Relaxed structures from a DFT study of the aqueous cleavage of the Si-N bond of Si(NH2)2F-NH2 (a cluster model of silicon nitride) by water (helped by H3PO4); 3 further explicit waters

They can include metastable forms and fragments. Learned potentials proposed many of the starting structures.

The reactants' complex (1 F, 17 H, 3 N, 8 O, 1 P and 1 Si atoms, singlet), relaxed in B3LYP-D4 in a continuum of water:
31
pbc="F F F"
N 1.387 -1.664 0.407
Si 2.405 -0.352 0.555
N 1.287 1.036 0.9
F 3.334 -0.313 1.877
N 3.441 -0.113 -0.739
O -2.652 2.36 2.336
O -0.741 0.889 -0.936
P -1.984 0.171 -0.444
O -3.117 1.051 0
O -1.57 -0.844 0.733
O -2.531 -0.825 -1.549
O -0.723 0.547 2.865
O -0.67 -2.293 -2.708
O 0.964 -0.118 -2.779
H 1.684 -2.552 0.012
H 0.383 -1.616 0.583
H 0.744 0.918 1.783
H 0.545 1.105 0.148
H 3.065 -0.139 -1.686
H 4.302 0.424 -0.667
H -0.743 0.161 3.754
H -3.453 2.314 2.88
H 0.338 0.313 -2.141
H -2.891 1.914 1.48
H 1.772 1.939 0.955
H -1.425 1.251 2.841
H -1.283 -0.391 1.576
H -1.835 -1.404 -1.995
H 0.005 -1.583 -2.861
H -0.936 -2.594 -3.59
H 0.899 0.404 -3.593

The products' complex (1 F, 17 H, 3 N, 8 O, 1 P and 1 Si atoms, singlet), relaxed in B3LYP-D4 in a continuum of water:
31
pbc="F F F"
N 1.332 -0.086 -1.706
Si -0.511 -0.506 -2.245
N -0.873 1.301 -2.044
F -2.088 -0.758 -2.796
N -1.922 -1.935 2.39
O 0.16 -1.046 -3.663
O -0.176 2.011 0.497
P 0.029 0.981 1.609
O 0.737 -0.272 1.069
O -1.224 0.67 2.404
O 1.032 1.656 2.707
O -0.754 -1.379 -0.875
O 0.841 -2.643 2.289
O 2.033 3.019 -0.722
H 1.941 -0.883 -1.915
H -2.403 -2.192 1.521
H -0.651 1.614 -1.052
H -1.859 1.518 -2.226
H -2.501 -2.209 3.189
H -0.998 -2.415 2.431
H 1.749 0.723 -2.177
H 1.392 0.068 -0.683
H 1.878 1.936 2.32
H -0.319 1.901 -2.668
H -1.728 -0.887 2.404
H -0.192 -1.125 -0.097
H -0.481 -1.354 -4.321
H 1.301 -2.585 3.139
H 0.901 -1.73 1.892
H 2.119 3.936 -0.424
H 1.235 2.673 -0.247

An intermediate (1 F, 17 H, 3 N, 8 O, 1 P and 1 Si atoms, singlet), relaxed in B3LYP-D4 in a continuum of water:
31
pbc="F F F"
N 1.422 -0.643 -1.789
Si 1.143 -0.008 0.013
N 1.423 1.836 -0.582
F 2.825 -0.067 0.277
N 0.911 0.675 1.816
O 0.935 -1.635 0.555
O -2.493 1.681 0.199
P -2.032 0.253 0.053
O -2.785 -0.612 -0.929
O -2.114 -0.389 1.523
O -0.516 0.223 -0.346
O -1.231 -2.892 1.429
O -1.057 -2.091 -2.415
O -0.492 3.186 1.149
H 2.219 -1.285 -1.827
H 1.594 0.064 -2.51
H 0.514 1.625 1.868
H 1.158 1.983 -1.56
H 0.264 0.069 2.33
H 1.791 0.682 2.34
H 1.757 -2.06 0.838
H -0.388 -2.513 1.054
H -0.75 4.101 1.327
H 0.584 -1.176 -2.091
H 0.841 2.501 -0.044
H -1.721 -1.558 -1.902
H -1.88 -1.363 1.534
H 2.398 2.135 -0.493
H -1.644 -3.376 0.698
H -1.368 -2.066 -3.331
H -1.307 2.719 0.812

An intermediate (1 F, 17 H, 3 N, 8 O, 1 P and 1 Si atoms, singlet), relaxed in B3LYP-D4 in a continuum of water:
31
pbc="F F F"
N 0.057 0.068 2.509
Si -0.687 1.141 1.385
N 1.023 1.56 0.597
F -0.864 2.746 1.701
N -2.424 0.89 2.245
O 0.631 -2.299 0.893
O -0.198 -0.595 -2.068
P 1.297 -0.68 -2.276
O 1.983 0.48 -2.924
O 1.63 -1.965 -3.192
O 2.006 -0.957 -0.874
O -1.368 0.64 -0.019
O 1.006 2.875 -2.012
O -1.467 -2.688 -0.861
H 1.052 0.145 2.711
H -0.437 -0.254 3.339
H 1.543 0.724 0.295
H 1.632 2.071 1.244
H -3.157 1.403 1.743
H -2.717 -0.093 2.254
H 0.345 -1.568 1.491
H -0.174 -2.54 0.374
H -2.451 1.219 3.216
H 0.932 2.149 -0.254
H 1.16 -2.773 -2.926
H -0.845 0.263 -0.776
H 1.478 -1.522 -0.213
H 1.347 2.034 -2.409
H 0.12 2.985 -2.388
H -1.051 -1.971 -1.403
H -1.402 -3.489 -1.403

An intermediate (1 F, 17 H, 3 N, 8 O, 1 P and 1 Si atoms, singlet), relaxed in B3LYP-D4 in a continuum of water:
31
pbc="F F F"
N 0.845 2.09 0.978
Si 1.44 0.663 -0.204
N 0.748 -0.567 1.132
F 2.922 0.619 0.64
N 2.048 -0.863 -1.253
O -0.132 0.603 -0.971
O -3.373 -0.419 0.961
P -2.775 1.008 1.404
O -3.883 1.776 2.044
O -2.397 1.73 0.015
O -1.499 0.798 2.186
O 2.026 1.773 -1.375
O 0.362 -3.168 -0.456
O -1.799 -1.545 -0.926
H 1.572 2.366 1.645
H -0.001 1.846 1.523
H -0.16 -0.239 1.52
H 0.602 -1.525 0.796
H 1.541 -1.748 -1.083
H 1.952 -0.659 -2.252
H 0.616 2.925 0.431
H -1.185 -0.773 -1.042
H 3.042 -1.053 -1.092
H 1.395 -0.64 1.922
H -1.556 1.369 -0.377
H 2.957 2.01 -1.263
H -0.106 0.974 -1.866
H -0.509 -2.785 -0.712
H 0.403 -4.045 -0.865
H -2.805 -0.903 0.3
H -2.29 -1.616 -1.759

An intermediate (1 F, 17 H, 3 N, 8 O, 1 P and 1 Si atoms, singlet), relaxed in B3LYP-D4 in a continuum of water:
31
pbc="F F F"
N 0.382 2.269 -0.14
Si -0.839 1.724 0.999
N -2.161 2.582 1.637
F 0.162 2.064 2.319
N -1.929 1.151 -0.532
O -1.404 -1.997 0.066
O 1.804 -0.249 -3.335
P 1.277 -0.828 -1.922
O 1.875 0.159 -0.821
O -0.223 -0.705 -1.997
O 1.867 -2.187 -1.673
O 0.993 -3.291 0.632
O -0.675 0.022 1.404
O 1.648 -0.899 1.816
H 1.061 2.922 0.249
H 0.064 2.637 -1.037
H -2.094 3.097 2.509
H -3.067 2.682 1.19
H -2.761 0.613 -0.267
H -2.269 1.952 -1.075
H -0.706 -2.627 0.358
H -1.056 -1.666 -0.802
H 2.768 -0.307 -3.447
H 1.301 0.987 -0.603
H -1.377 0.556 -1.178
H 1.371 -2.998 -0.241
H 1.482 -1.844 1.582
H 1.286 -4.204 0.772
H -1.067 -0.778 0.861
H 2.014 -0.533 0.983
H 0.27 -0.306 1.694

An intermediate (1 F, 17 H, 3 N, 8 O, 1 P and 1 Si atoms, singlet), relaxed in B3LYP-D4 in a continuum of water:
31
pbc="F F F"
N -0.899 -1.308 1.906
Si -0.126 0.23 2.148
N -1.129 1.574 1.3
F -0.963 0.554 3.579
N 1.381 0.661 2.798
O 2.551 1.551 -0.57
O -3.255 -0.732 -2.452
P -2.177 -0.943 -1.443
O -2.858 -1.277 -0.039
O -1.191 0.207 -1.242
O -1.328 -2.264 -1.745
O 0.71 -0.029 0.467
O 0.961 -1.894 -3.019
O 0.935 0.838 -2.862
H -0.346 -2.029 1.442
H -1.345 -1.706 2.731
H -0.594 2.447 1.213
H -1.984 1.804 1.818
H 1.485 0.891 3.781
H 2.268 0.577 2.312
H 2.555 2.475 -0.274
H 3.472 1.254 -0.494
H 1.566 1.14 -2.179
H -2.192 -1.287 0.722
H -1.401 1.298 0.337
H 1.441 0.587 0.167
H 0.036 -0.047 -0.294
H -0.456 -2.117 -2.227
H 1.706 -2.259 -2.517
H 1.087 -0.911 -2.998
H 0.092 0.716 -2.366

An intermediate (1 F, 17 H, 3 N, 8 O, 1 P and 1 Si atoms, singlet), relaxed in B3LYP-D4 in a continuum of water:
31
pbc="F F F"
N -0.196 1.457 -1.139
Si -1.25 1.305 0.45
N -2.439 1.239 1.971
F -2.257 2.419 -0.179
N -1.635 -0.422 0.027
O 2.503 1.148 0.884
O 1.977 -0.357 -1.212
P 1.432 -1.782 -1.067
O 0.579 -1.914 0.206
O 2.709 -2.783 -0.888
O 0.733 -2.285 -2.314
O -0.025 1.621 1.463
O -1.541 -0.886 -2.755
O 1.893 -1.186 2.489
H 0.184 2.406 -1.222
H 0.625 0.805 -1.185
H -2.427 2.136 2.47
H -3.421 1.059 1.729
H -0.765 -1.045 0.189
H -1.823 -0.564 -0.996
H -0.739 1.292 -1.994
H 2.412 0.564 0.072
H -2.411 -0.853 0.54
H -2.166 0.529 2.661
H 3.244 -2.568 -0.106
H 0.938 1.545 1.199
H 3.121 1.856 0.648
H -2.204 -1.465 -3.158
H -0.719 -1.444 -2.662
H 2.271 -0.339 2.192
H 1.396 -1.491 1.688

An intermediate (1 F, 17 H, 3 N, 8 O, 1 P and 1 Si atoms, singlet), relaxed in B3LYP-D4 in a continuum of water:
31
pbc="F F F"
N 1.388 0.366 -0.989
Si -0.462 0.536 -1.462
N -0.784 1.71 0.02
F -0.276 -0.59 -2.697
N -2.376 0.583 -1.811
O -0.823 -0.878 -0.347
O 1.27 -2.738 1.914
P 1.211 -1.327 2.493
O 2.012 -0.318 1.673
O -0.356 -0.786 2.216
O 1.427 -1.259 3.984
O -0.19 1.905 -2.44
O 0.489 -3.033 -0.559
O 1.445 2.27 1.75
H 1.585 0.043 -0.011
H 1.847 -0.304 -1.612
H -1.506 1.374 0.668
H 0.046 1.926 0.618
H -2.596 0.023 -2.641
H -2.715 1.53 -2.008
H 1.886 1.253 -1.112
H -0.73 -0.783 0.655
H -2.95 0.205 -1.05
H -1.114 2.615 -0.33
H -1.015 -1.274 2.737
H 0.066 1.704 -3.351
H -0.347 -1.774 -0.552
H 0.818 -2.984 0.399
H -0.054 -3.833 -0.616
H 1.69 1.305 1.84
H 1.115 2.533 2.621
